Relaxed structures from a DFT study of La on Zn's site in Zn2SnO4 (P4122)

They can include metastable forms and reference structures, such as a clean host or a free molecule. Learned potentials proposed many of the starting structures, and made any amorphous part.

A periodic cell (LaO64Sn16Zn31, charge +1), relaxed in r2SCAN:
112
Lattice="6.133 6.133 -8.6148 6.133 -6.133 -8.6148 -6.133 6.133 -8.6148" pbc="T T T"
O 6.044 4.672 -23.742
Zn 4.537 6.157 -23.535
O 4.599 3.229 -21.652
Zn 6.146 4.78 -21.567
O 7.717 3.228 -21.483
Sn 3.068 4.672 -21.497
O 4.546 6.061 -21.525
O 6.198 4.581 -19.46
O 6.193 1.584 -19.362
Sn 7.562 3.079 -19.417
O 2.952 4.556 -19.439
O 2.982 1.59 -19.326
O 9.059 1.588 -19.286
O 2.915 7.731 -19.293
Zn 4.613 4.6 -18.3
O 7.595 0.068 -17.293
Sn 3.205 1.452 -17.262
O 1.649 2.902 -17.324
O 7.655 2.963 -17.333
O 1.57 6.186 -17.286
O 1.577 9.034 -17.3
O 4.67 0.068 -17.17
La 0.003 0.988 -17.231
Zn 6.133 1.438 -17.23
Sn 9.055 1.454 -17.203
O 4.577 6.204 -17.171
Sn 3.074 7.562 -17.228
O 4.609 2.961 -17.13
Zn 1.572 4.574 -16.156
Zn 7.649 4.602 -16.164
Zn 1.644 10.589 -16.09
O 3.205 1.587 -15.178
O 3.212 7.717 -15.158
Zn 4.792 0.001 -15.07
O 6.071 1.585 -15.1
O 9.282 1.591 -15.139
Sn -1.476 3.092 -15.074
O -0.071 4.558 -15.051
Zn 4.759 6.143 -15.076
Zn -1.369 6.159 -15.084
O -0.056 7.735 -15.138
Sn -1.429 9.237 -15.108
O 3.246 -1.57 -14.971
O 6.09 -1.57 -15.002
O 9.304 -1.585 -14.951
Sn 4.701 3.08 -15.045
O 3.203 4.557 -14.995
O 6.065 4.582 -15.003
O -0.14 1.552 -14.945
Zn 1.593 1.575 -13.952
Zn 1.561 7.698 -14.01
Zn 7.643 1.562 -13.929
O 4.57 -2.914 -13.004
O 4.581 -0.047 -12.966
O -1.603 3.201 -13.016
O 4.547 3.227 -12.979
O -1.576 6.062 -13.012
O 4.552 6.072 -12.974
Sn 3.089 -1.423 -12.912
Zn 6.14 -1.376 -12.916
O 1.579 -0.061 -12.875
Sn 3.042 4.709 -12.937
Zn -0.009 4.755 -12.932
Zn 6.119 4.779 -12.896
O 1.549 6.085 -12.882
O 7.732 -2.931 -12.832
O 7.707 -0.07 -12.836
O 1.561 3.219 -12.844
O 7.665 3.228 -12.811
Zn -1.511 7.695 -11.92
Zn 4.54 7.707 -11.897
Zn -1.572 1.577 -11.824
Zn 4.57 1.565 -11.836
O 2.928 -1.576 -10.853
O -3.173 4.547 -10.899
O 2.884 4.564 -10.877
Sn 7.607 -3.043 -10.773
O 6.202 -1.576 -10.797
Zn 1.371 0.009 -10.772
Zn 7.499 0.026 -10.764
Sn 1.415 3.066 -10.773
O 0.04 4.562 -10.845
Zn 1.339 6.134 -10.778
O 0.05 1.568 -10.715
O 2.918 1.583 -10.689
O 6.187 1.602 -10.708
Sn 7.559 3.104 -10.741
O 6.219 4.671 -10.723
Zn 4.486 4.457 -9.759
Zn 4.559 -1.559 -9.691
Zn -1.554 4.588 -9.685
O 1.554 0.073 -8.677
O 1.582 2.941 -8.705
O -4.199 5.986 -8.733
O 4.56 0.052 -8.562
Zn -0.001 1.4 -8.616
Sn 3.058 1.431 -8.618
Zn 6.132 1.363 -8.615
O 4.481 -3.233 -8.524
O -1.584 2.942 -8.529
O 4.556 2.902 -8.548
O 4.196 5.988 -8.502
Zn 1.551 4.588 -7.548
O 3.216 1.598 -6.554
O -0.052 1.569 -6.517
Sn -1.418 3.066 -6.46
O 3.178 -1.577 -6.41
Zn 1.57 1.578 -5.409
Sn 3.062 -1.461 -4.353
O 1.585 -0.072 -4.323
Zn 1.593 0.023 -2.313
O 0.138 1.551 -2.287

A periodic cell (LaO64Sn16Zn31, charge +1), relaxed in r2SCAN:
112
Lattice="6.133 6.133 -8.6148 6.133 -6.133 -8.6148 -6.133 6.133 -8.6148" pbc="T T T"
Zn 4.638 6.09 -23.734
O 6.075 4.585 -23.631
O 4.557 3.204 -21.631
O 4.581 6.076 -21.599
Zn 6.09 4.648 -21.495
Sn 3.067 4.705 -21.534
O 7.721 3.142 -21.427
Zn 4.559 7.699 -20.453
O 2.925 4.564 -19.469
O 2.934 1.577 -19.358
Sn 7.553 3.048 -19.363
O 6.181 4.544 -19.409
O 6.178 1.556 -19.331
O 9.05 1.559 -19.312
O 2.93 7.716 -19.301
Zn 4.564 4.588 -18.31
Sn 3.136 1.437 -17.33
Sn 9.177 1.419 -17.253
O 1.61 2.912 -17.312
O 7.691 2.916 -17.308
O 1.572 6.201 -17.291
O 1.583 9.059 -17.321
O 4.595 0.039 -17.211
O 10.674 0.048 -17.21
O 1.594 0.087 -17.243
Zn 6.147 1.362 -17.228
O 4.591 2.95 -17.182
O 4.568 6.198 -17.174
Sn 3.07 7.572 -17.232
Zn 1.556 4.594 -16.18
Zn 7.672 4.575 -16.178
Zn 1.564 10.682 -16.161
O -0.278 1.546 -15.285
O 3.389 1.534 -15.289
O 9.269 1.587 -15.187
O 3.219 7.707 -15.163
Zn 4.8 -0.014 -15.093
O 6.1 1.575 -15.136
Sn 4.754 3.094 -15.113
Zn -1.352 6.137 -15.082
Zn 4.757 6.158 -15.079
O -0.049 7.7 -15.139
Sn -1.424 9.197 -15.087
O 3.197 -1.589 -14.961
O 6.079 -1.564 -15.012
O 9.339 -1.58 -14.989
O -0.064 4.511 -15.037
O 3.179 4.506 -14.975
O 6.081 4.607 -15.017
La 1.525 1.529 -13.998
Zn 7.68 1.568 -13.989
Zn 1.566 7.688 -14.013
O 4.602 -2.964 -13.007
O 4.515 -0.063 -12.969
O -1.588 3.197 -13.044
O 4.503 3.181 -13.034
O -1.56 6.07 -12.996
O 4.598 6.087 -12.984
Sn 3.108 -1.548 -12.871
Zn 6.139 -1.359 -12.924
O 7.702 -0.052 -12.867
Zn -0.007 4.792 -12.913
Sn 3.091 4.753 -12.892
Zn 6.149 4.765 -12.922
O 1.577 6.1 -12.875
O 7.717 -2.918 -12.84
O 7.703 3.222 -12.84
O 1.55 -0.274 -12.717
O 1.541 3.382 -12.718
Zn -1.536 7.686 -11.876
Zn 4.587 1.561 -11.828
Zn 4.575 7.683 -11.828
O -3.21 4.561 -10.856
Sn 7.569 -3.06 -10.776
O 2.942 -1.629 -10.814
O 6.196 -1.56 -10.83
Zn 7.516 0.005 -10.77
O 0.09 1.59 -10.753
Sn 7.568 3.065 -10.773
O 0.044 4.595 -10.798
O 2.951 4.591 -10.823
O 6.2 4.57 -10.829
Zn 1.366 6.148 -10.782
O 6.205 -4.569 -10.724
Zn 1.369 -0.035 -10.695
O 2.915 1.607 -10.686
O 6.197 1.567 -10.716
Sn 1.438 3.132 -10.681
Zn 4.583 -1.554 -9.694
Zn -1.569 4.56 -9.699
Zn 4.589 4.564 -9.695
Zn 6.098 -4.766 -8.692
O 1.571 0.071 -8.664
O 1.582 2.923 -8.654
O 1.557 6.173 -8.675
O 4.502 -3.195 -8.574
O 4.575 0.057 -8.561
Zn -0.001 1.375 -8.614
Sn 3.081 1.433 -8.61
Zn 6.137 1.378 -8.62
O -1.568 2.922 -8.535
O 4.566 2.924 -8.536
Zn 1.562 4.583 -7.523
Sn 4.582 -3.026 -6.519
O -0.047 1.574 -6.521
O 3.22 1.58 -6.546
Sn -1.422 3.067 -6.47
O 3.165 -1.529 -6.389
Zn 1.569 1.566 -5.389
Sn 3.067 -1.425 -4.309
O 1.575 -0.049 -4.253
Zn 1.384 -0.005 -2.154

A periodic cell (LaO160Sn40Zn79, charge +1), relaxed in r2SCAN:
280
Lattice="6.133 12.266 -8.6148 6.133 12.266 8.6148 12.266 -6.133 -8.6148" pbc="T T T"
O 18.115 7.672 -15.286
Zn 16.881 6.085 -15.126
O 16.812 9.318 -13.05
O 16.814 3.19 -13.001
O 16.847 6.067 -12.981
Sn 15.326 4.701 -12.913
O 13.832 6.073 -12.861
Zn 18.384 10.943 -12.907
O 13.842 9.336 -12.838
O 19.929 9.516 -12.72
Zn 16.806 7.692 -11.834
Zn 13.638 -0.002 -10.774
Sn 13.69 3.058 -10.77
O 15.186 4.547 -10.849
O 12.32 4.558 -10.824
Zn 13.631 6.123 -10.763
O 18.478 7.721 -10.76
Sn 13.696 9.191 -10.77
O 12.33 10.69 -10.834
O 15.196 10.676 -10.85
O 18.437 10.744 -10.775
Zn 19.775 12.297 -10.761
O 12.319 1.558 -10.718
O 15.186 1.569 -10.679
O 12.32 7.694 -10.714
O 15.186 7.703 -10.681
Sn 19.821 9.266 -10.67
O 18.45 13.841 -10.714
O 21.329 13.854 -10.688
Zn 10.702 4.572 -9.698
Zn 16.809 4.55 -9.665
Zn 10.713 10.677 -9.719
Zn 16.819 10.718 -9.662
Zn 12.205 -4.792 -8.702
O 13.819 0.055 -8.67
O 13.837 2.918 -8.7
O 13.83 6.186 -8.672
O 7.706 9.053 -8.701
O 13.84 9.054 -8.7
O 13.848 12.315 -8.673
O 19.966 12.333 -8.66
O 19.977 15.193 -8.704
O 10.696 0.051 -8.558
Zn 12.254 1.38 -8.624
Sn 15.322 1.425 -8.608
O 10.696 6.186 -8.566
O 16.831 6.191 -8.568
Zn 12.263 7.502 -8.618
Zn 18.383 7.513 -8.606
Sn 9.195 7.556 -8.62
Sn 15.327 7.56 -8.611
O 7.712 12.347 -8.627
O 10.736 12.301 -8.612
Zn 12.293 13.628 -8.621
Zn 18.398 13.648 -8.612
Sn 15.339 13.701 -8.616
Sn 21.468 13.702 -8.617
O 10.682 2.921 -8.539
O 10.678 9.056 -8.536
O 16.823 9.052 -8.532
O 16.835 12.332 -8.547
O 16.823 15.197 -8.529
Zn 13.811 -1.555 -7.562
Zn 7.683 10.678 -7.551
Zn 19.938 16.836 -7.555
Zn 7.685 4.565 -7.547
Zn 13.814 4.566 -7.548
Zn 13.823 10.699 -7.548
Zn 19.958 10.737 -7.507
O 9.51 13.794 -6.661
O 9.336 1.573 -6.551
Sn 10.701 -3.03 -6.528
Zn 10.893 0.004 -6.465
O 12.202 1.558 -6.521
O 15.468 1.565 -6.537
Sn 10.827 3.063 -6.47
Zn 10.882 6.122 -6.465
Zn 17.018 6.13 -6.462
O 6.077 7.701 -6.514
O 9.334 7.703 -6.55
O 12.2 7.694 -6.527
O 15.469 7.707 -6.545
O 18.334 7.696 -6.51
Sn 4.706 9.197 -6.465
Sn 10.824 9.189 -6.473
Sn 16.964 9.198 -6.458
Zn 10.936 12.25 -6.486
Zn 17.022 12.27 -6.457
O 12.247 13.839 -6.523
O 15.481 13.844 -6.545
O 18.346 13.833 -6.512
O 21.61 13.85 -6.545
Sn 16.971 15.331 -6.459
Sn 10.886 15.354 -6.493
Zn 17.017 18.388 -6.458
O 12.191 -1.629 -6.416
O 9.286 -1.535 -6.382
O 9.331 4.546 -6.386
O 12.201 4.558 -6.416
O 15.463 4.551 -6.386
O 6.066 10.722 -6.393
O 12.199 10.691 -6.41
O 15.465 10.682 -6.385
O 18.332 10.701 -6.401
O 15.472 16.815 -6.373
O 18.344 16.83 -6.401
O 21.591 16.815 -6.376
O 12.221 16.86 -6.397
O 9.312 10.675 -6.338
Zn 7.695 1.546 -5.393
Zn 13.816 1.583 -5.391
Zn 7.692 7.65 -5.387
Zn 13.817 7.689 -5.395
La 7.653 13.782 -5.386
Zn 13.85 13.825 -5.387
Zn 19.963 13.822 -5.389
Zn 19.917 19.957 -5.374
O 10.692 -0.061 -4.369
O 4.553 3.206 -4.397
O 10.683 3.195 -4.402
O 16.813 3.212 -4.39
O 4.563 6.067 -4.362
O 10.688 6.057 -4.37
O 16.824 6.072 -4.364
O 10.724 9.286 -4.39
O 16.813 9.341 -4.39
O 10.629 12.196 -4.358
O 16.821 12.205 -4.361
O 10.631 15.439 -4.41
O 16.819 15.469 -4.389
O 16.834 18.335 -4.356
O 10.735 18.354 -4.365
Zn 6.13 -1.379 -4.312
Sn 9.193 -1.437 -4.296
Zn 6.13 4.746 -4.31
Sn 9.192 4.682 -4.314
Zn 12.258 4.75 -4.317
Sn 15.319 4.705 -4.317
O 7.693 6.05 -4.252
O 13.818 6.074 -4.268
Sn 15.32 10.833 -4.319
Zn 12.259 10.904 -4.315
Zn 18.39 10.895 -4.307
O 13.818 12.208 -4.263
O 19.962 12.205 -4.256
Sn 9.227 17.024 -4.275
Zn 12.287 17.018 -4.301
Sn 15.335 16.965 -4.305
Zn 18.397 17.019 -4.306
O 7.698 -0.064 -4.249
O 13.842 -0.017 -4.248
O 7.708 3.187 -4.228
O 13.833 3.214 -4.23
O 7.716 9.249 -4.184
O 13.83 9.341 -4.243
O 19.969 9.337 -4.224
Sn 9.231 10.703 -4.246
Zn 6.079 10.755 -4.246
O 13.837 15.472 -4.226
O 19.982 15.47 -4.223
O 13.839 18.341 -4.246
O 7.668 11.985 -4.094
Zn 4.594 1.559 -3.261
Zn 10.705 1.565 -3.234
Zn 10.693 7.643 -3.212
Zn 4.566 7.662 -3.215
Zn 16.821 7.692 -3.246
Zn 10.715 13.811 -3.205
Zn 16.839 13.825 -3.238
Zn 10.713 19.98 -3.228
Zn 16.838 19.953 -3.233
O 15.178 4.557 -2.25
O 15.169 10.691 -2.254
Zn 7.507 -0.007 -2.154
Sn 7.563 3.055 -2.159
Sn 13.691 3.072 -2.16
O 9.056 4.539 -2.242
O 2.917 4.55 -2.238
O 6.189 4.554 -2.217
O 12.31 4.563 -2.219
Zn 13.619 6.128 -2.173
Sn 13.671 9.2 -2.18
Sn 19.821 9.203 -2.156
O 6.168 10.644 -2.153
O 9.074 10.614 -2.183
O 12.302 10.705 -2.226
O 18.451 10.698 -2.205
Zn 13.639 12.26 -2.158
Sn 13.7 15.325 -2.156
O 12.32 16.823 -2.216
O 15.189 16.815 -2.236
O 9.079 16.861 -2.199
Zn 13.639 18.394 -2.155
Sn 13.695 21.461 -2.156
O 2.92 1.569 -2.124
O 6.19 1.556 -2.107
O 9.062 1.569 -2.072
Zn 7.505 6.111 -2.149
O 6.172 7.663 -2.074
O 12.308 7.693 -2.103
O 15.164 7.709 -2.102
O 18.452 7.692 -2.114
Sn 7.551 9.152 -2.114
Zn 7.473 12.213 -2.066
O 12.323 13.827 -2.101
O 15.191 13.838 -2.074
O 9.03 13.869 -2.079
O 12.322 19.962 -2.098
O 15.191 19.976 -2.072
O 9.051 7.672 -2.05
Zn 4.573 4.587 -1.096
Zn 10.699 4.573 -1.084
Zn 16.818 4.554 -1.105
Zn 16.816 10.725 -1.105
Zn 10.729 16.844 -1.054
Zn 10.72 10.685 -1.048
Sn 3.127 1.422 -0.094
O 1.598 2.897 -0.078
O 7.713 2.921 -0.085
O 13.795 6.182 -0.074
O 7.7 9.033 -0.054
O 13.804 9.062 -0.11
O 13.823 12.322 -0.065
O 13.838 15.185 -0.088
O 13.827 18.45 -0.06
O 4.59 2.941 0.047
O 7.687 6.176 -0.045
O 16.771 6.173 0.006
Zn 6.125 7.492 0.024
Sn 9.192 7.542 0.019
Zn 12.242 7.514 -0.001
Sn 15.283 7.56 -0.039
O 16.745 9.08 0.028
O 7.69 12.328 -0.041
O 10.697 12.322 0.049
Zn 12.266 13.641 0.003
Sn 9.202 13.695 -0.002
Sn 15.328 13.69 -0.004
O 7.702 15.193 -0.028
Zn 12.267 19.772 0
O 4.55 6.177 0.071
O 10.692 6.176 0.062
O 4.542 9.044 0.095
O 10.676 9.043 0.098
O 10.685 15.186 0.082
O 10.703 18.464 0.063
O 10.688 21.33 0.086
Zn 7.71 4.565 1.073
Zn 7.682 10.692 1.081
Zn 13.78 10.704 1.051
O 15.379 7.722 2.033
O 6.069 7.703 2.112
O 9.328 7.698 2.084
O 12.185 7.691 2.104
O 9.34 13.837 2.066
O 12.205 13.823 2.098
Zn 4.754 6.146 2.154
Sn 4.693 9.199 2.159
Sn 10.817 9.19 2.164
O 6.065 10.699 2.205
O 9.327 10.682 2.236
O 12.191 10.69 2.207
Zn 10.882 12.259 2.153
Sn 10.835 15.328 2.152
O 9.342 16.82 2.239
O 12.205 16.829 2.203
Zn 10.89 18.397 2.156
O 3.172 4.496 2.259
Zn 7.685 7.689 3.239
Zn 7.692 13.821 3.225
O 10.676 9.338 4.231
O 10.696 12.199 4.248
Sn 9.191 10.834 4.306
Zn 6.125 10.892 4.304
Sn 9.194 16.962 4.305
O 7.702 9.34 4.393
O 7.69 12.204 4.355
O 6.188 10.698 6.412
O 9.048 10.694 6.38
Zn 7.501 12.252 6.45

A periodic cell (LaO64Sn16Zn31, charge +1), relaxed in HSE06:
112
Lattice="6.133 6.133 -8.6148 6.133 -6.133 -8.6148 -6.133 6.133 -8.6148" pbc="T T T"
Zn 4.635 6.09 -23.736
O 6.062 4.576 -23.64
O 4.549 3.202 -21.64
O 4.575 6.062 -21.594
Zn 6.09 4.637 -21.498
Sn 3.066 4.701 -21.531
O 7.73 3.138 -21.425
Zn 4.556 7.693 -20.455
O 2.93 4.555 -19.477
Sn 7.562 3.047 -19.37
O 6.193 4.533 -19.408
O 2.932 1.587 -19.341
O 6.192 1.563 -19.337
O 9.053 1.565 -19.3
O 2.931 7.725 -19.29
Zn 4.571 4.588 -18.305
O 7.697 0.057 -17.285
Sn 3.131 1.441 -17.32
Sn 9.18 1.428 -17.251
O 1.617 2.916 -17.323
O 7.699 2.919 -17.321
O 1.578 6.214 -17.286
O 1.592 9.063 -17.329
O 1.599 0.1 -17.239
O 4.588 0.059 -17.212
O 10.666 0.058 -17.212
Zn 6.148 1.373 -17.227
O 4.579 2.95 -17.165
O 4.566 6.213 -17.18
Sn 3.072 7.577 -17.232
Zn 1.552 4.595 -16.181
Zn 7.675 4.58 -16.179
Zn 1.561 10.687 -16.166
O 3.37 1.546 -15.281
O -0.275 1.551 -15.272
O 9.271 1.596 -15.194
O 3.218 7.711 -15.174
Zn 4.79 -0.007 -15.091
O 6.086 1.585 -15.127
Sn 4.746 3.096 -15.106
Zn -1.364 6.137 -15.083
Zn 4.756 6.155 -15.08
O -0.065 7.706 -15.135
Sn -1.43 9.199 -15.087
O 6.059 -1.568 -15.013
O 9.336 -1.585 -14.979
O -0.077 4.506 -15.042
O 3.176 4.496 -14.968
O 6.071 4.595 -15.023
O 3.193 -1.598 -14.949
La 1.522 1.522 -14.005
Zn 7.681 1.562 -13.989
Zn 1.563 7.68 -14.013
O -1.597 3.192 -13.055
O 4.591 -2.966 -13.014
O 4.507 -0.078 -12.964
O 4.498 3.175 -13.037
O -1.567 6.057 -12.992
O 4.594 6.071 -12.981
Sn 3.105 -1.552 -12.869
Zn 6.138 -1.366 -12.92
O 7.707 -0.066 -12.869
Sn -3.066 4.699 -12.92
Sn 3.095 4.743 -12.898
Zn -0.006 4.785 -12.914
Zn 6.155 4.757 -12.923
O 1.586 6.083 -12.879
O 7.726 -2.919 -12.832
O 7.712 3.217 -12.83
O 1.553 -0.274 -12.732
O 1.548 3.366 -12.724
Zn -1.538 7.682 -11.871
Zn 4.596 1.552 -11.826
Zn 4.581 7.676 -11.827
O -3.203 4.554 -10.864
Sn 7.576 -3.056 -10.775
O 2.945 -1.638 -10.826
O 6.209 -1.567 -10.823
Zn 7.524 0.003 -10.769
O 0.1 1.596 -10.763
Sn 7.578 3.071 -10.773
O 0.06 4.586 -10.793
O 2.951 4.577 -10.84
O 6.215 4.565 -10.823
Zn 1.375 6.147 -10.78
O 6.219 -4.561 -10.723
Zn 1.367 -0.037 -10.701
O 2.918 1.615 -10.68
O 6.215 1.576 -10.719
Sn 1.443 3.128 -10.687
Zn 4.585 -1.549 -9.694
Zn -1.56 4.571 -9.694
Zn 4.588 4.569 -9.698
Zn 6.096 -4.767 -8.69
O 1.574 0.084 -8.667
O 1.588 2.93 -8.665
O 4.496 -3.19 -8.563
O 4.567 0.075 -8.565
Zn -0.002 1.391 -8.615
Sn 3.078 1.441 -8.615
Zn 6.137 1.389 -8.621
O -1.578 2.929 -8.525
O 4.556 2.928 -8.527
Zn 1.551 4.593 -7.522
O 3.216 1.592 -6.558
Sn 4.582 -3.028 -6.52
O -0.061 1.583 -6.519
Sn -1.433 3.066 -6.469
O 3.167 -1.543 -6.376
Zn 1.564 1.563 -5.387
O 1.584 -0.062 -4.256
Zn 1.394 -0.004 -2.158

A periodic cell (LaO64Sn16Zn31, net moment 1 μB), relaxed in HSE06:
112
Lattice="6.133 6.133 -8.6148 6.133 -6.133 -8.6148 -6.133 6.133 -8.6148" pbc="T T T"
Zn 4.637 6.092 -23.737
O 6.065 4.58 -23.639
O 4.551 3.204 -21.641
O 4.577 6.067 -21.6
Zn 6.09 4.639 -21.503
Sn 3.067 4.705 -21.533
O 7.728 3.142 -21.427
Zn 4.555 7.696 -20.457
O 2.928 4.558 -19.478
Sn 7.559 3.048 -19.37
O 6.191 4.535 -19.411
O 2.932 1.587 -19.346
O 6.189 1.564 -19.335
O 9.053 1.566 -19.304
O 2.93 7.724 -19.295
Zn 4.568 4.588 -18.308
O 7.699 0.056 -17.289
Sn 3.128 1.441 -17.325
Sn 9.18 1.427 -17.255
O 1.611 2.916 -17.325
O 7.699 2.92 -17.32
O 1.575 6.212 -17.29
O 1.589 9.064 -17.33
O 1.596 0.098 -17.245
O 4.588 0.058 -17.214
O 10.667 0.058 -17.213
Zn 6.15 1.37 -17.228
O 4.579 2.949 -17.169
O 4.565 6.21 -17.18
Sn 3.07 7.577 -17.235
Zn 1.552 4.595 -16.184
Zn 7.676 4.581 -16.18
Zn 1.561 10.688 -16.168
O 3.37 1.545 -15.284
O -0.271 1.553 -15.274
O 9.274 1.595 -15.196
O 3.218 7.711 -15.175
Zn 4.788 -0.008 -15.093
O 6.088 1.584 -15.133
Sn 4.748 3.096 -15.109
Zn -1.36 6.14 -15.085
Zn 4.758 6.157 -15.084
O -0.061 7.708 -15.139
Sn -1.428 9.201 -15.091
O 3.193 -1.593 -14.954
O 6.061 -1.565 -15.013
O 9.336 -1.581 -14.983
O -0.075 4.508 -15.041
O 3.175 4.496 -14.971
O 6.073 4.596 -15.023
La 1.53 1.527 -14.009
Zn 7.681 1.566 -13.992
Zn 1.565 7.682 -14.017
O -1.594 3.195 -13.056
O 4.592 -2.966 -13.014
O 4.507 -0.074 -12.97
O 4.496 3.175 -13.039
O -1.567 6.063 -12.997
O 4.595 6.074 -12.987
Sn 3.108 -1.551 -12.874
Zn 6.138 -1.361 -12.924
O 7.707 -0.06 -12.87
Sn 3.096 4.748 -12.901
Zn -0.009 4.787 -12.915
Zn 6.157 4.762 -12.927
O 1.583 6.087 -12.878
O 7.723 -2.915 -12.837
O 7.71 3.219 -12.836
O 1.553 -0.271 -12.734
O 1.545 3.37 -12.725
Zn -1.539 7.686 -11.874
Zn 4.594 1.553 -11.827
Zn 4.58 7.676 -11.831
O -3.205 4.557 -10.866
Sn 7.572 -3.055 -10.779
O 2.943 -1.634 -10.829
O 6.206 -1.565 -10.829
Zn 7.522 0.005 -10.771
O 0.097 1.596 -10.763
Sn 7.575 3.071 -10.776
O 0.058 4.589 -10.797
O 2.948 4.579 -10.841
O 6.21 4.566 -10.83
Zn 1.371 6.15 -10.784
O 6.216 -4.562 -10.725
Zn 1.365 -0.035 -10.703
O 2.915 1.612 -10.684
O 6.211 1.576 -10.721
Sn 1.439 3.129 -10.684
Zn 4.585 -1.547 -9.697
Zn -1.563 4.57 -9.697
Zn 4.588 4.568 -9.701
Zn 6.097 -4.765 -8.692
O 1.572 0.083 -8.67
O 1.585 2.932 -8.663
O 4.499 -3.19 -8.567
O 4.567 0.073 -8.566
Zn -0.003 1.391 -8.619
Sn 3.077 1.441 -8.616
Zn 6.137 1.39 -8.625
O -1.577 2.929 -8.529
O 4.558 2.93 -8.532
Zn 1.552 4.593 -7.522
O 3.216 1.592 -6.558
Sn 4.582 -3.024 -6.521
O -0.059 1.583 -6.523
Sn -1.43 3.068 -6.471
O 3.167 -1.541 -6.38
Zn 1.565 1.567 -5.39
Sn 3.066 -1.429 -4.309
O 1.583 -0.056 -4.257
Zn 1.39 -0.003 -2.16

A periodic cell (LaO64Sn16Zn31, charge +1), relaxed in DD-RSH-CAM:
112
Lattice="6.133 6.133 -8.6148 6.133 -6.133 -8.6148 -6.133 6.133 -8.6148" pbc="T T T"
O 6.045 4.568 -23.642
O 4.543 3.203 -21.65
O 4.568 6.044 -21.592
Zn 6.091 4.628 -21.497
Sn 3.066 4.69 -21.532
O 7.737 3.139 -21.415
Zn 4.559 7.687 -20.453
O 2.931 4.546 -19.488
Sn 7.573 3.046 -19.372
O 6.21 4.525 -19.407
O 2.933 1.593 -19.326
O 6.211 1.568 -19.339
O 9.054 1.572 -19.288
O 2.931 7.732 -19.279
Zn 4.578 4.591 -18.305
O 7.703 0.076 -17.282
Sn 3.129 1.451 -17.315
O 1.624 2.917 -17.334
O 7.706 2.92 -17.333
O 1.585 6.232 -17.285
O 1.6 9.062 -17.341
O 1.604 0.116 -17.237
O 4.581 0.078 -17.214
O 10.658 0.076 -17.213
Zn 6.147 1.387 -17.23
Sn 9.178 1.439 -17.249
O 4.57 2.95 -17.153
O 4.56 6.231 -17.182
Sn 3.073 7.586 -17.232
Zn 1.547 4.603 -16.182
Zn 7.671 4.586 -16.178
Zn 1.554 10.689 -16.168
O -0.284 1.556 -15.267
O 3.364 1.554 -15.285
O 9.272 1.603 -15.204
O 3.217 7.72 -15.185
Zn 4.78 -0.006 -15.092
Zn 10.759 -0.042 -15.122
O 6.07 1.592 -15.128
Sn 4.736 3.094 -15.105
Zn -1.378 6.137 -15.083
Zn 4.747 6.155 -15.08
O -0.083 7.712 -15.133
Sn -1.441 9.198 -15.087
O 6.041 -1.574 -15.016
O 9.336 -1.591 -14.969
O -0.094 4.502 -15.042
O 3.177 4.49 -14.958
O 6.054 4.587 -15.024
O 3.192 -1.605 -14.939
La 1.516 1.517 -14.003
Zn 7.675 1.556 -13.992
Zn 1.557 7.675 -14.011
O -1.604 3.192 -13.064
O 4.579 -2.964 -13.025
O 4.503 -0.096 -12.963
O 4.492 3.176 -13.047
O -1.573 6.039 -12.99
O 4.585 6.053 -12.979
Sn 3.101 -1.557 -12.871
Zn 6.139 -1.381 -12.921
O 7.713 -0.084 -12.871
Sn -3.066 4.689 -12.921
Sn 3.093 4.732 -12.899
Zn 6.155 4.748 -12.923
Zn -0.004 4.776 -12.912
O 1.593 6.067 -12.878
O 7.733 -2.921 -12.82
O 7.721 3.217 -12.82
O 1.559 -0.284 -12.737
O 1.557 3.361 -12.719
Zn -1.533 7.676 -11.869
Zn 4.604 1.546 -11.825
Zn 4.588 7.671 -11.829
O -3.202 4.546 -10.875
O 2.951 4.569 -10.851
Sn 7.586 -3.056 -10.775
O 2.945 -1.645 -10.838
O 6.226 -1.574 -10.822
Zn 7.534 0.003 -10.769
O 0.116 1.601 -10.765
Sn 7.587 3.072 -10.773
O 0.079 4.58 -10.791
O 6.232 4.56 -10.821
Zn 1.388 6.146 -10.777
O 6.235 -4.555 -10.722
Zn 1.378 -0.039 -10.702
O 2.92 1.622 -10.67
O 6.232 1.583 -10.72
Sn 1.452 3.126 -10.693
Zn 4.589 -1.546 -9.694
Zn -1.551 4.579 -9.694
Zn 4.592 4.576 -9.697
Zn 6.094 -4.756 -8.688
O 1.58 0.101 -8.667
O 1.595 2.931 -8.681
O 4.488 -3.189 -8.551
O 4.559 0.092 -8.567
Zn -0.001 1.403 -8.614
Zn 6.137 1.4 -8.621
Sn 3.077 1.45 -8.615
O -1.586 2.93 -8.513
O 4.547 2.929 -8.515
Zn 1.545 4.597 -7.524
O 3.214 1.599 -6.57
Sn 4.578 -3.032 -6.517
O -0.078 1.589 -6.517
Sn -1.443 3.066 -6.469
O 3.169 -1.555 -6.366
Zn 1.558 1.557 -5.387
O 1.59 -0.08 -4.257
Zn 1.405 -0.002 -2.16
